Relaxed crystal structures

Rb2Pd(NO2)2Cl2 (Cmce), relaxed in HSE06:
{"group": "Cmce", "cell": {"a": 15.214, "b": 7.727, "c": 8.196}, "sites": [["Rb", "8d", 0.3636, 0, 0], ["Pd", "4a", 0, 0, 0], ["N", "8d", 0.1323, 0, 0], ["Cl", "8f", 0, 0.2076, 0.2048], ["O", "16g", 0.1727, 0.1147, 0.9292]]}

Rb2PdCl6 (Fm-3m), relaxed in HSE06:
{"group": "Fm-3m", "cell": {"a": 10.1}, "sites": [["Rb", "8c", 0.25, 0.25, 0.25], ["Pd", "4a", 0, 0, 0], ["Cl", "24e", 0.2292, 0, 0]]}

Rb2SbCl6 (P4/mmm), relaxed in HSE06:
{"group": "P4/mmm", "cell": {"a": 7.432, "c": 10.518}, "sites": [["Rb", "4i", 0, 0.5, 0.213], ["Sb", "1a", 0, 0, 0], ["Sb", "1d", 0.5, 0.5, 0.5], ["Cl", "2g", 0, 0, 0.2516], ["Cl", "2h", 0.5, 0.5, 0.2729], ["Cl", "4j", 0.2517, 0.2517, 0], ["Cl", "4k", 0.2732, 0.2732, 0.5]]}

RbAuCl3 (C2/m), relaxed in HSE06:
{"group": "I2/m", "cell": {"a": 8.918, "b": 6.925, "c": 11.23, "beta": 108.74}, "sites": [["Rb", "4i", 0.5227, 0, 0.2755], ["Au", "2a", 0, 0, 0], ["Au", "2c", 0, 0, 0.5], ["Cl", "4i", -0.0976, 0, 0.2857], ["Cl", "8j", 0.1914, 0.2341, 0.0596]]}

Rb2PtI4Cl2 (I4/mmm), relaxed in HSE06:
{"group": "I4/mmm", "cell": {"a": 8.022, "c": 10.864}, "sites": [["Rb", "4d", 0, 0.5, 0.25], ["Pt", "2a", 0, 0, 0], ["I", "8h", 0.2353, 0.2353, 0], ["Cl", "4e", 0, 0, 0.2148]]}

RbSnI2Cl (Pnma), relaxed in HSE06:
{"group": "Pnma", "cell": {"a": 8.889, "b": 10.98, "c": 8.406}, "sites": [["Rb", "4c", 0.0878, 0.25, 1.0233], ["Sn", "4b", 0, 0, 0.5], ["Cl", "4c", 0.4681, 0.25, 0.0909], ["I", "8d", 0.2999, 0.0528, 0.6949]]}

CsRbSn2I5Cl (Pmc21), relaxed in r2SCAN:
{"group": "Pmc2_1", "cell": {"a": 11.66, "b": 8.51, "c": 8.857}, "sites": [["Rb", "2a", 0, 0.7683, 0.07], ["Cs", "2b", 0.5, 0.7671, 0.9221], ["Sn", "4c", 0.2309, 0.2508, -0.011], ["Cl", "2a", 0, 0.8379, 0.458], ["I", "2b", 0.5, 0.683, 0.4896], ["I", "4c", 0.1905, 0.4479, 0.2866], ["I", "4c", 0.2754, 0.0455, 0.6951]]}

RbSnTeCl (Pmn21), relaxed in r2SCAN:
{"group": "Pmn2_1", "cell": {"a": 4.545, "b": 13.166, "c": 4.726}, "sites": [["Sn", "2a", 0, 0.8859, 0.035], ["Te", "2a", 0, 0.1078, 0.1177], ["Rb", "2a", 0, 0.3755, -0.1646], ["Cl", "2a", 0, 0.6253, -0.1632]]}

RbSn2Te2Cl (Pmn21), relaxed in HSE06:
{"group": "Pmn2_1", "cell": {"a": 4.509, "b": 20.206, "c": 4.669}, "sites": [["Sn", "2a", 0, 0.768, 0.9661], ["Te", "2a", 0, 0.9149, 0.0323], ["Sn", "2a", 0, 0.0879, 0.97], ["Te", "2a", 0, 0.2345, 0.0381], ["Rb", "2a", 0, 0.4195, 0.9049], ["Cl", "2a", 0, 0.5848, 0.9059]]}

RbPbSnTe2Cl (Pmn21), relaxed in HSE06:
{"group": "Pmn2_1", "cell": {"a": 4.56, "b": 20.188, "c": 4.681}, "sites": [["Sn", "2a", 0, 0.7654, 0.9661], ["Te", "2a", 0, 0.9141, 0.0229], ["Pb", "2a", 0, 0.0863, 0.99], ["Te", "2a", 0, 0.2378, 0.0413], ["Rb", "2a", 0, 0.4197, 0.9071], ["Cl", "2a", 0, 0.5852, 0.9087]]}

RbPbSnTe2Cl (Pmn21), relaxed in HSE06:
{"group": "Pmn2_1", "cell": {"a": 4.561, "b": 39.837, "c": 4.645}, "sites": [["Pb", "2a", 0, 0.0428, 0.995], ["Te", "2a", 0, 0.1229, 0.0177], ["Sn", "2a", 0, 0.2069, 0.9883], ["Te", "2a", 0, 0.2821, 0.0459], ["Rb", "2a", 0, 0.3746, 0.9064], ["Cl", "2a", 0, 0.4582, 0.9081], ["Rb", "2a", 0, 0.5424, 0.9081], ["Cl", "2a", 0, 0.6271, 0.9073], ["Sn", "2a", 0, 0.7187, 0.9737], ["Te", "2a", 0, 0.7936, 0.0423], ["Pb", "2a", 0, 0.8794, 0.9879], ["Te", "2a", 0, 0.959, 0.0173]]}

RbSnTeCl (Pmn21), relaxed in HSE06:
{"group": "Pmn2_1", "cell": {"a": 4.541, "b": 13.512, "c": 4.7}, "sites": [["Sn", "2a", 0, 0.8905, 0.035], ["Te", "2a", 0, 0.1061, 0.1069], ["Rb", "2a", 0, 0.3781, 0.9221], ["Cl", "2a", 0, 0.6244, 0.9219]]}

RbSnTeCl (Pmn21), relaxed in HSE06:
{"group": "Pmn2_1", "cell": {"a": 4.536, "b": 27.01, "c": 4.674}, "sites": [["Sn", "2a", 0, 0.8268, 0.9638], ["Te", "2a", 0, 0.9364, 0.0253], ["Sn", "2a", 0, 0.0663, 0.965], ["Te", "2a", 0, 0.1755, 0.0337], ["Rb", "2a", 0, 0.3159, 0.9247], ["Cl", "2a", 0, 0.4386, 0.9271], ["Rb", "2a", 0, 0.5626, 0.9271], ["Cl", "2a", 0, 0.6874, 0.9258]]}

RbSnTeCl (Pmm2), relaxed in HSE06:
{"group": "Pmm2", "cell": {"a": 4.511, "b": 20.179, "c": 4.684}, "sites": [["Sn", "1a", 0, 0, 0.97], ["Te", "2g", 0, 0.1538, 0.029], ["Rb", "2g", 0, 0.3356, 0.9147], ["Cl", "1b", 0, 0.5, 0.9146], ["Te", "1c", 0.5, 0, 0.5197], ["Sn", "2h", 0.5, 0.1533, 0.4431], ["Cl", "2h", 0.5, 0.3316, 0.4159], ["Rb", "1d", 0.5, 0.5, 0.4146]]}
